Relaxed structures from a DFT study of gaseous Mo(CO)2(PH3); name: dicarbonyl(phosphine)molybdenum

They can include metastable forms and fragments. An ion may have rearranged or come apart. Learned potentials proposed many of the starting structures.

The neutral form of Mo(CO)2(PH3) (2 C, 3 H, 1 Mo, 2 O and 1 P atoms, singlet), relaxed in ωB97X-D3(BJ):
9
pbc="F F F"
Mo 0.818 1.088 -0.803
C 1.536 -0.658 -0.794
O 1.923 -1.753 -0.768
C -0.655 0.323 -1.702
O -1.561 -0.194 -2.213
P -0.258 0.463 1.125
H -0.85 -0.816 1.159
H 0.42 0.367 2.367
H -1.374 1.178 1.629

The cation of Mo(CO)2(PH3) (2 C, 3 H, 1 Mo, 2 O and 1 P atoms, charge +1, doublet), relaxed in ωB97X-D3(BJ):
9
pbc="F F F"
Mo -0.349 0.185 -1.523
C 1.361 0.902 -0.936
O 2.365 1.269 -0.548
C 0.573 -1.461 -1.047
O 1.147 -2.387 -0.72
P -1.111 0.336 0.747
H -1.509 1.613 1.177
H -2.249 -0.422 1.076
H -0.229 -0.035 1.773

The anion of Mo(CO)2(PH3) (2 C, 3 H, 1 Mo, 2 O and 1 P atoms, charge -1, doublet), relaxed in ωB97X-D3(BJ):
9
pbc="F F F"
Mo 0.837 1.121 -0.813
C 1.515 -0.634 -0.778
O 1.895 -1.746 -0.742
C -0.629 0.318 -1.677
O -1.543 -0.22 -2.185
P -0.248 0.464 1.084
H -0.844 -0.823 1.152
H 0.399 0.367 2.352
H -1.383 1.153 1.607
